Relaxed structures: amorphous SiO2/HfO2 with an oxide layer of 75% Ti and 25% Ba

Each slab has the added oxide between SiO2 below and HfO2 above. Learned potentials melted, quenched and relaxed it. DFT then relaxed only its middle, for up to 12 steps.

A slab (Ba2Hf24O110Si24Ti6), relaxed in r2SCAN:
166
Lattice="10.5 0 0 0 10.5 0 0 0 29" pbc="T T F"
O 3.967 4.629 5.091
O 3.258 1.998 5.326
O 1.226 3.705 5.382
O 4.621 7.228 5.424
Si 2.859 3.557 5.686
O 6.643 5.344 5.754
Si 5.016 5.669 5.838
O 9.304 4.615 6.134
O 6.356 9.007 6.088
O 3.869 9.921 6.143
O 9.648 1.973 6.154
O 8.404 7.239 6.192
O 8.76 9.915 6.315
Si 10.417 3.417 6.365
Si 4.815 8.59 6.358
Si 8.084 5.656 6.519
Si 3.644 0.997 6.573
Si 7.81 8.662 6.72
Si 8.967 0.831 7.103
O 5.014 1.647 7.162
O 2.965 3.715 7.297
O 4.716 5.544 7.416
O 2.458 1.23 7.715
O 7.546 1.38 7.661
O 0.539 3.223 7.883
O 4.599 8.04 7.887
O 8.011 5.58 8.147
O 2.336 6.853 8.071
Si 2.073 2.758 8.25
Si 6.07 1.26 8.309
Si 3.93 6.607 8.313
O 9.85 0.458 8.398
O 7.625 8.585 8.353
O 5.637 10.237 8.677
O 10.43 6.488 8.871
O 0.984 8.976 8.963
Si 1.249 7.406 9.135
Si 9.049 5.732 9.384
Si 6.782 9.423 9.48
Si 10.477 10.052 9.6
O 6.105 2.145 9.655
O 2.46 2.925 9.798
O 4.21 6.317 9.863
O 7.67 0.151 10.148
O 9.395 4.303 10.127
O 8.166 6.526 10.507
O 0.882 0.437 10.626
O 1.93 7.397 10.619
O 9.556 9.093 10.61
Si 6.943 1.432 10.848
O 5.96 8.83 10.755
Si 3.118 3.599 11.148
Si 3.156 6.436 11.089
O 2.385 5.052 11.304
O 4.664 3.676 11.353
O 7.971 2.457 11.533
Si 9.103 3.632 11.585
O 3.61 10.005 11.732
Si 5.201 9.779 11.894
O 5.932 0.761 11.959
Si 8.043 6.325 12.104
Ti 1.792 10.286 12.062
Si 9.642 8.848 12.225
O 10.411 3.036 12.29
O 3.956 6.987 12.368
O 2.541 2.858 12.502
O 8.482 4.816 12.532
O 0.717 8.923 12.637
O 6.584 6.561 12.726
O 9.151 7.35 12.724
O 8.683 9.852 13.043
Si 1.141 2.542 13.24
O 1.25 0.92 13.316
Si 5.259 7.315 13.288
O 5.483 8.938 13.253
Ba 5.207 2.972 13.681
O 0.998 3.115 14.742
O 4.921 6.907 14.782
Ti 8.372 10.416 14.782
O 3.919 1.168 14.893
O 7.153 1.326 14.952
O 9.829 0.82 15.15
Ba 10.125 6.814 15.652
O 2.038 6.615 15.789
Hf 3.524 7.707 16.009
O 8.54 9.154 16.062
Hf 0.297 2.053 16.295
O 5.892 3.499 16.264
O 2.417 9.37 16.281
Ti 3.664 0.55 16.428
Ti 7.318 2.334 16.485
O 8.928 3.218 16.467
O 5.031 9.642 16.644
O 1.949 1.188 16.98
O 7.498 0.812 17.659
O 4.209 2.036 17.832
O 7.751 5.838 17.788
O 10.297 0.393 17.854
O 4.028 7.543 17.922
O 10.448 8.294 17.942
O 0.192 5.496 18.084
Hf 8.703 9.524 18.14
Hf 1.527 9.682 18.136
O 0.262 3.033 18.196
Hf 5.16 3.824 18.151
O 3.317 4.818 18.157
O 6.956 8.472 18.273
O 7.12 3.205 18.387
Hf 8.918 4.355 18.445
Ti 5.205 9.211 18.419
O 3.491 10.053 18.596
Ti 1.683 4.351 18.795
O 5.475 5.51 19.424
Hf 7.178 6.8 19.487
O 5.557 0.227 19.626
Hf 7.109 1.549 19.613
Hf 10.455 1.531 19.628
Hf 3.72 6.561 19.63
Hf 0.078 6.961 19.577
Hf 3.64 1.278 19.65
O 8.761 0.345 19.847
O 1.637 0.469 19.784
O 1.806 8.183 19.825
O 8.87 8.188 19.949
O 5.227 2.799 20.033
O 2.024 2.966 20.011
O 8.896 5.646 20.012
O 1.8 5.655 20.039
O 8.907 2.93 20.058
O 5.234 8.001 20.075
O 0.096 1.759 21.699
O 3.6 1.76 21.704
O 7.097 1.762 21.702
O 0.098 7.009 21.699
O 3.6 7.01 21.702
O 7.093 7.01 21.704
O 0.1 4.285 21.894
O 3.601 4.287 21.895
O 7.095 4.288 21.896
O 0.098 9.537 21.894
O 3.601 9.537 21.895
O 7.096 9.538 21.894
Hf 1.85 3.171 22.182
Hf 5.348 3.17 22.186
Hf 8.847 3.171 22.184
Hf 1.848 8.422 22.181
Hf 5.348 8.42 22.185
Hf 8.847 8.422 22.183
Hf 0.099 0.509 23.284
Hf 3.601 0.506 23.286
Hf 7.099 0.507 23.286
Hf 0.099 5.757 23.283
Hf 3.6 5.756 23.286
Hf 7.097 5.756 23.288
O 1.845 1.802 23.656
O 5.352 1.801 23.662
O 8.85 1.801 23.659
O 1.851 4.609 23.709
O 5.346 4.606 23.717
O 8.848 4.607 23.71
O 5.348 7.049 23.66
O 8.85 7.048 23.654
O 1.845 7.051 23.652
O 1.851 9.861 23.707
O 5.349 9.858 23.713
O 8.847 9.859 23.709

A slab (Ba2Hf24O110Si24Ti6), relaxed in r2SCAN:
166
Lattice="10.5 0 0 0 10.5 0 0 0 30" pbc="T T F"
O 2.502 4.258 5.486
O 5.231 5.897 5.708
O 10.445 3.09 5.905
Si 3.899 4.96 6.136
O 7.493 2.953 6.33
O 7.966 6.501 6.365
Si 1.437 3.488 6.499
O 4.702 3.563 6.464
Si 9.06 3.06 6.845
Si 6.396 6.218 6.852
O 0.376 6.528 6.878
O 3.147 6.063 7.108
O 2.119 2.193 7.163
Si 6.14 3.351 7.213
Si 9.309 6.097 7.248
O 9.16 4.525 7.49
O 5.918 7.503 7.708
O 6.425 4.864 7.79
Si 1.668 5.991 7.799
O 9.197 1.808 7.878
O 1.319 4.409 7.859
O 5.834 2.175 8.282
O 5.696 10.062 8.447
O 3.481 0.656 8.528
Si 2.323 1.757 8.716
O 9.209 6.753 8.696
Si 5.029 0.92 8.947
Si 6.169 8.598 8.868
O 7.749 8.847 9.059
O 0.892 1.212 9.238
O 1.892 6.64 9.278
Si 9.854 1.72 9.361
O 2.884 2.891 9.713
Si 9.001 7.979 9.719
O 10.123 3.217 10.068
O 5.11 8.201 10.136
O 0.066 8.339 10.072
O 9.018 0.791 10.351
O 4.912 1.386 10.528
Si 1.104 7.148 10.559
O 4.925 4.046 10.734
Si 4.021 2.723 10.848
O 6.73 6.006 10.994
O 0.246 5.796 11.078
Si 10.089 4.259 11.335
O 2.403 7.834 11.306
O 8.527 7.787 11.255
Si 4.058 7.892 11.399
O 8.467 4.144 11.664
Si 5.458 5.234 11.654
Si 8.888 0.482 11.94
O 4.326 6.351 11.914
Si 7.542 6.891 12.102
O 7.424 10.333 12.052
O 3.27 2.675 12.267
O 10.19 10.093 12.406
O 4.475 9.081 12.497
O 0.219 3.793 12.758
O 8.964 1.719 12.959
O 6.136 4.527 12.993
O 6.433 7.602 13.005
O 2.27 9.853 13.022
Si 7.779 4.504 13.088
O 8.302 6.04 13.267
Ti 6.545 9.38 13.329
Si 0.876 10.43 13.454
O 1.144 1.579 13.653
Si 2.723 2.181 13.686
Si 3.774 9.873 13.865
Ti 9.871 2.797 14.148
O 3.621 0.996 14.241
O 8.217 3.704 14.415
O 7.973 9.172 14.507
O 5.454 10.143 14.467
O 2.79 3.38 14.767
O 0.403 9.893 14.932
O 3.353 8.85 15.058
Ti 9.423 8.818 15.441
O 0.387 4.024 15.473
O 9.648 1.653 15.69
O 9.52 7.088 15.831
Si 1.795 3.38 16.048
Ba 6.888 1.877 16.147
Ba 6.76 6.363 16.416
O 1.818 6.998 16.375
O 1.63 1.873 16.6
Ti 0.314 0.618 16.741
Hf 0.236 5.728 16.724
Ti 2.936 8.332 16.73
O 5.622 4.065 16.947
O 9.148 9.702 16.965
O 2.071 4.426 17.226
O 8.874 4.98 17.346
O 4.863 8.403 17.324
O 1.704 9.724 17.267
O 10.356 0.693 18.541
O 6.961 0.18 18.642
O 0.532 5.884 18.7
O 7.17 2.826 18.806
Hf 5.276 3.958 18.828
O 2.849 7.967 18.779
O 7.307 8.136 18.795
O 3.528 2.79 18.923
Hf 5.42 9.37 18.966
Hf 8.82 9.605 19.045
O 3.619 10.39 19.018
O 0.054 3.326 19.084
O 0.098 8.578 19.083
Hf 8.658 4.253 19.153
Ti 1.817 9.542 19.182
Hf 1.949 4.295 19.315
O 3.865 5.366 19.345
O 6.706 5.381 19.341
O 1.679 0.466 20.446
Hf 3.595 1.444 20.41
Hf 7.022 1.54 20.411
Hf 0.02 1.762 20.38
O 8.966 5.793 20.443
Hf 0.147 7.005 20.383
Hf 3.375 6.96 20.424
Hf 7.256 6.964 20.421
O 8.817 0.474 20.534
O 5.294 7.945 20.618
O 5.386 0.346 20.661
O 5.366 2.932 20.816
O 1.781 5.728 20.802
O 1.843 2.942 20.895
O 8.758 2.976 20.903
O 1.824 8.325 20.936
O 8.822 8.287 20.87
O 0.067 1.825 22.532
O 3.564 1.825 22.533
O 7.066 1.828 22.532
O 0.068 7.076 22.535
O 3.566 7.076 22.536
O 7.069 7.077 22.535
O 0.073 4.353 22.729
O 3.571 4.352 22.729
O 7.072 4.354 22.727
O 0.071 9.601 22.729
O 3.57 9.601 22.729
O 7.071 9.602 22.726
Hf 1.821 3.237 23.019
Hf 5.321 3.238 23.016
Hf 8.821 3.239 23.017
Hf 1.82 8.488 23.02
Hf 5.32 8.489 23.018
Hf 8.82 8.489 23.019
Hf 0.071 0.574 24.117
Hf 3.571 0.574 24.117
Hf 7.072 0.575 24.115
Hf 0.073 5.824 24.119
Hf 3.573 5.822 24.119
Hf 7.073 5.823 24.118
O 1.817 1.867 24.492
O 5.318 1.868 24.488
O 8.818 1.868 24.488
O 1.824 4.675 24.544
O 5.324 4.677 24.543
O 8.822 4.677 24.542
O 1.818 7.117 24.494
O 5.319 7.118 24.49
O 8.821 7.118 24.492
O 1.822 9.926 24.543
O 5.323 9.927 24.542
O 8.821 9.927 24.542

A slab (Ba2Hf24O110Si24Ti6), relaxed in r2SCAN:
166
Lattice="10.5 0 0 0 10.5 0 0 0 29" pbc="T T F"
O 4.016 4.548 5.34
O 9.2 5.596 5.412
O 5.059 8.904 5.421
O 6.581 5.103 5.546
O 1.372 5.433 5.459
O 3.246 7.139 5.52
O 7.426 7.683 5.585
O 5.934 2.507 5.704
O 7.062 10.428 5.658
O 8.515 2.015 5.807
O 2.529 9.743 5.798
Si 2.9 5.617 5.927
O 0.161 3.307 5.98
Si 5.436 4.038 6.012
Si 7.759 6.128 5.995
O 0.315 0.647 6.11
Si 0.003 4.905 6.133
Si 3.629 8.592 6.092
Si 6.535 8.962 6.087
Si 7.073 1.446 6.238
Si 9.963 1.967 6.51
Si 1.467 10.311 6.883
O 5.168 4.098 7.627
O 2.956 5.472 7.553
O 7.894 6.068 7.606
O 0.84 8.974 7.602
O 10.377 5.223 7.732
O 3.792 8.636 7.727
O 6.391 8.9 7.726
O 7.075 1.338 7.856
O 2.117 0.875 7.957
O 9.82 1.981 8.13
O 5.305 6.587 8.086
O 4.625 1.343 8.436
Si 4.356 5.309 8.351
Si 5.158 8.145 8.469
Si 9.157 5.873 8.585
Si 3.125 1.807 8.87
O 2.779 3.345 8.871
O 9.712 7.381 9.005
Si 6.037 1.23 9.137
Si 0.195 8.671 9.066
O 9.959 10.067 9.439
Si 9.788 1.182 9.534
O 8.993 4.984 9.888
O 4.166 5.449 9.989
O 5.883 10.298 9.951
O 5.262 7.895 10.145
O 1.362 8.307 10.179
O 0.498 1.936 10.303
O 6.238 2.376 10.266
O 8.501 1.403 10.439
O 3.018 1.35 10.456
Ba 1.468 4.664 10.52
O 6.689 5.782 10.824
Si 5.194 6.292 10.969
Si 5.24 9.379 11.131
O 3.623 9.366 11.198
Si 1.656 1.395 11.297
Si 8.162 5.214 11.324
Si 7.45 2.231 11.37
Si 2.078 9.024 11.473
O 7.985 3.682 11.792
O 1.306 10.403 11.752
O 8.917 6.201 12.261
O 1.644 2.573 12.412
O 4.624 6.426 12.431
O 6.06 9.175 12.417
O 7.093 1.404 12.67
O 1.886 8.114 12.795
O 0.038 1.047 13.646
Ba 7.522 7.727 13.833
Si 0.968 2.349 13.919
O 2.864 4.498 13.871
Ti 4.021 5.731 14.231
Ti 6.746 0.856 14.401
O 0.042 3.562 14.445
Si 2.225 8.539 14.353
O 3.06 9.897 14.443
O 4.962 1.532 14.529
O 5.281 4.202 14.521
O 8.423 10.038 14.534
O 7.946 4.555 14.567
O 2.156 2.034 14.931
Ti 10.091 10.377 14.945
O 3.091 7.337 14.994
O 0.796 8.767 15.185
O 5.905 9.849 15.245
O 5.641 6.581 15.372
Hf 3.627 3.239 15.524
Ti 9.508 4.651 15.493
Ti 4.344 0.085 15.612
O 0.134 6.058 15.59
O 7.517 1.854 15.669
Ti 6.538 4.927 15.669
O 3.702 5.206 16.189
O 10.306 0.976 16.297
O 8.039 6.077 16.43
O 4.349 1.713 16.849
Hf 4.294 7.153 16.967
Hf 0.514 7.39 16.965
O 9.457 3.642 17.219
O 4.007 9.463 17.222
O 2.268 3.148 17.314
O 6.456 3.846 17.262
O 9.443 8.693 17.399
Hf 7.714 2.131 17.618
O 6.171 8.105 17.619
Hf 0.547 2.214 17.703
O 2.324 7.656 17.686
Hf 7.943 7.287 17.964
O 6.692 0.646 18.257
O 4.867 5.976 18.418
O 10.066 6.303 18.361
O 1.728 0.75 18.515
Hf 3.458 1.978 18.548
O 9.345 1.186 18.599
Hf 2.662 9.389 18.983
Hf 5.771 9.596 19.021
Hf 5.965 4.616 19.148
Hf 9.419 4.606 19.183
Hf 9.53 9.831 19.157
O 7.655 5.851 19.299
O 4.167 0.343 19.409
O 0.444 3.294 19.483
O 7.766 3.287 19.482
O 0.72 8.83 19.535
O 4.483 3.277 19.591
O 7.808 8.791 19.561
O 4.231 8.328 19.652
O 2.498 4.512 21.241
O 6 4.513 21.24
O 9.498 4.512 21.239
O 6 9.763 21.25
O 2.497 9.764 21.252
O 9.496 9.764 21.255
O 2.498 1.983 21.439
O 5.995 1.984 21.44
O 9.496 1.985 21.441
O 2.498 7.238 21.444
O 5.997 7.237 21.444
O 9.498 7.237 21.445
Hf 0.748 3.098 21.721
Hf 4.247 3.097 21.724
Hf 7.746 3.099 21.722
Hf 0.748 8.352 21.737
Hf 4.248 8.35 21.734
Hf 7.747 8.351 21.735
Hf 2.497 0.515 22.834
Hf 5.997 0.513 22.833
Hf 9.496 0.516 22.836
Hf 2.497 5.76 22.826
Hf 5.997 5.76 22.826
Hf 9.497 5.759 22.827
O 0.747 4.464 23.197
O 4.248 4.464 23.197
O 7.75 4.465 23.197
O 0.748 9.718 23.212
O 4.251 9.716 23.208
O 7.745 9.718 23.211
O 0.747 1.66 23.251
O 4.245 1.658 23.255
O 7.745 1.66 23.252
O 0.747 6.904 23.256
O 4.246 6.904 23.256
O 7.745 6.905 23.255

A slab (Ba2Hf24O110Si24Ti6), relaxed in r2SCAN:
166
Lattice="10.5 0 0 0 10.5 0 0 0 29" pbc="T T F"
O 6.726 3.791 5.085
O 4.233 2.712 5.155
O 1.91 1.123 5.544
O 9.252 4.657 5.581
O 4.84 5.424 5.749
Si 5.255 3.833 5.77
O 0.233 6.815 5.898
O 0.331 9.541 5.92
Si 3.357 1.663 6.071
Si 7.985 3.82 6.113
O 4.16 0.255 6.299
O 8.288 2.269 6.431
O 8.543 8.26 6.374
Si 10.364 5.351 6.537
Si 10.164 8.204 6.533
Si 1.011 0.326 6.646
O 1.026 4.237 6.679
O 6.202 9.382 6.773
O 4.175 7.852 6.905
Si 4.406 6.244 7.115
Si 4.647 9.438 7.152
O 10.489 1.35 7.351
O 2.946 2.609 7.352
O 5.408 3.419 7.367
Si 7.622 9.087 7.427
O 7.623 4.59 7.503
O 3.037 5.492 7.505
Si 8.918 1.454 7.67
Si 2.288 4.052 7.681
O 8.337 10.475 7.763
O 1.908 10.267 7.87
O 9.9 5.67 8.069
O 10.433 8.205 8.147
O 5.475 5.844 8.323
Si 6.268 4.406 8.356
O 4.267 9.809 8.693
O 7.386 8.302 8.812
O 8.599 2.178 9.067
Si 10.288 6.881 9.075
O 1.822 4.006 9.235
Si 2.768 10.191 9.231
O 6.554 3.794 9.789
O 1.124 6.425 9.92
O 2.588 1.068 10.078
Si 7.772 2.817 10.318
O 9.185 7.125 10.262
Si 7.931 8.169 10.303
O 2.366 9.017 10.276
Si 1.974 5.126 10.391
O 8.398 9.646 10.767
O 6.96 1.49 10.878
O 3.556 5.11 10.91
O 8.675 3.539 11.368
O 6.824 7.644 11.359
Si 7.598 0.248 11.643
Si 2.291 1.318 11.665
O 1.527 4.596 11.913
Si 2.802 8.929 11.853
O 0.699 1.524 11.998
O 4.337 8.4 11.954
O 3.165 2.605 12.12
Si 3.155 4.219 12.268
Si 5.864 8.455 12.422
O 2.778 10.468 12.439
O 6.401 10.008 12.46
O 1.803 7.952 12.622
O 8.652 0.788 12.728
Ba 9.556 5.256 12.868
Si 10.075 1.434 13.162
O 4.119 4.624 13.527
O 6.088 7.855 13.891
O 9.679 2.814 13.959
O 1.126 5.759 14.422
Ti 1.545 7.39 14.402
O 0.02 0.572 14.453
O 4.715 2.268 14.533
Si 4.938 3.872 14.759
O 6.539 4.169 15.009
Ba 7.066 1.188 15.124
O 1.686 2.743 15.053
O 0.166 8.239 15.226
O 8.172 6.396 15.272
Ti 7.058 7.885 15.44
O 3.059 8.031 15.355
O 8.092 9.349 15.504
Ti 0.003 2.361 15.649
Hf 3.231 1.933 15.937
O 1.817 0.316 16.198
O 4.2 3.973 16.22
Hf 10.171 9.856 16.244
O 4.413 0.181 16.255
Ti 7.844 4.934 16.254
O 9.352 3.832 16.362
Ti 2.955 9.401 16.443
O 9.41 1.204 16.604
O 5.906 7.426 16.757
O 1.025 2.634 17.72
O 6.719 4.959 17.714
O 1.293 8.873 17.737
O 3.672 2.137 17.926
O 6.278 2.112 17.935
O 9.056 5.86 17.87
O 9.195 9.016 17.88
O 1.176 5.787 18.119
O 3.84 9.092 18.083
Hf 4.922 3.897 18.241
Hf 10.415 4.185 18.257
O 4.228 5.858 18.255
O 6.32 9.337 18.339
Hf 5.016 0.423 18.397
Hf 10.306 7.426 18.413
Ti 5.043 7.563 18.447
O 8.778 3.819 19.439
O 8.719 0.608 19.54
Hf 2.148 2.152 19.474
Hf 7.657 5.633 19.506
Hf 7.897 9.325 19.519
Hf 7.557 2.155 19.585
Hf 2.598 5.787 19.598
Hf 2.294 9.274 19.58
O 3.506 0.466 19.719
O 3.45 3.907 19.654
O 6.219 7.169 19.825
O 8.799 7.419 19.83
O 3.543 7.569 19.882
O 1.05 0.459 19.986
O 0.942 3.919 20.013
O 6.207 3.999 19.983
O 0.992 7.545 20.034
O 6.178 0.625 20.08
O 2.132 2.223 21.655
O 7.382 2.225 21.654
O 2.129 5.713 21.657
O 7.381 5.715 21.657
O 2.128 9.214 21.653
O 7.377 9.219 21.651
O 10.103 2.217 21.849
O 4.849 9.211 21.849
O 10.101 9.217 21.843
O 4.854 2.215 21.855
O 4.852 5.713 21.856
O 10.102 5.716 21.852
Hf 0.715 0.467 22.135
Hf 5.963 0.463 22.137
Hf 0.718 3.966 22.139
Hf 5.969 3.965 22.143
Hf 0.715 7.466 22.136
Hf 5.964 7.463 22.139
Hf 3.379 2.213 23.242
Hf 8.63 2.215 23.239
Hf 3.378 5.71 23.244
Hf 8.63 5.716 23.242
Hf 3.377 9.209 23.24
Hf 8.629 9.215 23.235
O 2.081 0.467 23.609
O 7.333 0.469 23.608
O 2.085 3.966 23.617
O 7.336 3.968 23.618
O 2.081 7.463 23.612
O 7.333 7.47 23.61
O 4.522 0.458 23.662
O 9.774 0.463 23.66
O 4.527 3.961 23.668
O 9.777 3.964 23.662
O 4.523 7.463 23.667
O 9.774 7.469 23.661

A slab (Ba2Hf24O110Si24Ti6), relaxed in r2SCAN:
166
Lattice="10.5 0 0 0 10.5 0 0 0 30" pbc="T T F"
O 2.177 1.953 5.486
O 4.917 3.121 5.748
O 10.025 1.533 5.904
O 7.594 2.522 6
O 1.139 9.95 6.006
O 7.888 10.375 6.133
Si 1.027 1.058 6.264
Si 3.613 2.255 6.259
O 4.228 0.771 6.433
Si 8.544 1.323 6.549
O 7.317 7.693 6.53
Si 6.32 3.353 6.585
O 6.665 4.953 6.592
O 0.892 7.412 6.745
O 9.104 5.886 6.866
O 3.289 8.769 6.884
O 0.946 4.78 7.087
Si 1.653 8.799 7.053
Si 7.343 9.203 7.133
Si 7.544 6.204 7.173
Si 0.102 6.146 7.394
Si 4.272 9.977 7.402
O 5.803 9.532 7.525
O 3.107 3.1 7.559
O 1.308 1.248 7.87
O 6.145 2.661 8.063
Si 2.081 4.221 8.094
O 8.712 1.345 8.193
O 3.034 5.487 8.45
O 8.376 9.32 8.413
O 1.35 9.315 8.595
O 3.615 0.023 8.787
O 7.179 6.339 8.751
Si 2.012 0.276 8.981
O 10.498 6.438 8.974
Si 8.544 0.18 9.317
O 1.341 3.598 9.408
Si 5.781 2.964 9.64
O 4.941 4.329 9.592
O 4.858 6.986 9.57
Si 4.013 5.624 9.743
Si 6.409 6.902 10.045
O 8.879 5.187 10.188
O 7.234 0.354 10.256
O 9.813 10.394 10.266
O 1.766 1.066 10.368
O 7.156 3.251 10.451
Si 9.994 6.327 10.462
O 6.786 8.328 10.597
O 4.942 1.97 10.657
Si 1.481 2.644 10.705
O 9.612 7.779 10.99
Si 7.739 4.583 11.123
O 6.65 5.786 11.231
O 3.54 5.743 11.306
Si 6.963 9.702 11.427
O 2.771 3.118 11.512
Si 9.867 9.319 11.544
O 0.395 5.561 11.584
O 0.248 2.899 11.738
Si 4.157 2.487 12.014
O 0.713 9.45 12.338
O 8.391 9.636 12.258
O 8.599 4.165 12.449
Si 10.252 4.307 12.405
O 5.787 10.059 12.411
O 4.968 3.807 12.566
Si 4.131 5.215 12.747
Ba 3.141 9.296 12.932
O 3.854 1.469 13.243
O 5.108 6.322 13.437
O 2.85 4.957 13.69
O 0.079 4.64 13.952
Ba 6.941 1.203 14.052
O 7.54 5.549 14.495
O 9.231 0.037 14.772
Si 6.118 6.319 14.755
Ti 1.658 5.341 14.993
O 1.775 7.09 14.995
O 9.141 2.739 15.098
O 6.375 7.881 15.156
Ti 3.62 1.583 15.272
O 4.95 2.813 15.292
Ti 8.938 4.512 15.286
O 4.635 0.008 15.445
O 1.891 2.55 15.395
O 1.726 10.387 15.363
Hf 0.171 1.322 15.602
O 5.269 5.579 15.945
Ti 8.95 9.431 16.139
O 10.188 8.145 16.211
O 10.383 5.124 16.325
Hf 1.628 8.64 16.405
O 2.703 4.835 16.521
Hf 5.463 9.011 16.54
O 3.644 8.009 16.577
Ti 5.882 3.596 16.729
O 7.61 4.425 16.763
O 7.334 9.841 17.016
O 9.982 0.056 17.159
O 6.645 2.048 17.244
O 3.457 1.84 17.303
O 0.398 2.252 17.404
Ti 2.045 3.094 17.434
Hf 3.928 6.185 17.598
O 1.666 7.132 17.997
O 5.624 7.397 18.006
O 5.355 4.568 18.238
O 8.73 6.827 18.203
Hf 0.089 5.557 18.297
O 1.942 9.871 18.293
O 5.152 10.004 18.389
O 1.627 4.375 18.717
Hf 7.41 5.244 18.661
Hf 6.92 0.813 18.832
Hf 0.17 0.794 19
Hf 3.578 0.665 19.145
O 9.122 4.4 19.096
O 8.796 1.564 19.26
O 1.9 1.914 19.347
O 5.278 1.844 19.452
O 3.682 6.693 19.714
Hf 1.826 8.207 19.719
O 10.419 9.286 19.728
Hf 8.795 8.06 19.794
Hf 5.341 8.273 19.8
O 7.218 9.33 19.795
O 0.143 6.688 20.035
O 7.027 6.686 20.071
O 3.552 9.272 20.187
O 7.047 4.032 20.587
O 3.62 3.94 20.888
O 0.122 3.862 21.043
O 0.087 1.35 21.061
O 3.56 1.386 21.12
O 7.093 1.477 21.114
Hf 8.855 2.872 21.121
Hf 1.876 2.948 21.298
Hf 5.344 2.901 21.266
O 1.833 7.385 21.705
O 5.335 7.385 21.699
O 8.848 7.381 21.703
Hf 0.105 5.848 21.903
Hf 7.11 5.849 21.901
Hf 3.605 5.851 21.902
O 1.854 4.862 22.4
O 5.355 4.865 22.398
O 8.854 4.858 22.409
O 1.838 9.956 22.381
O 5.344 9.957 22.369
O 8.838 9.952 22.384
Hf 0.084 0.554 22.929
Hf 3.585 0.557 22.918
Hf 7.087 0.556 22.93
O 1.844 1.892 23.084
O 5.343 1.892 23.086
O 8.845 1.888 23.102
Hf 1.841 8.288 23.51
Hf 5.342 8.293 23.505
Hf 8.844 8.284 23.512
O 0.095 7.033 23.648
O 3.595 7.037 23.642
O 7.095 7.039 23.639
O 0.09 9.474 24.23
O 3.597 9.479 24.221
O 7.084 9.477 24.23
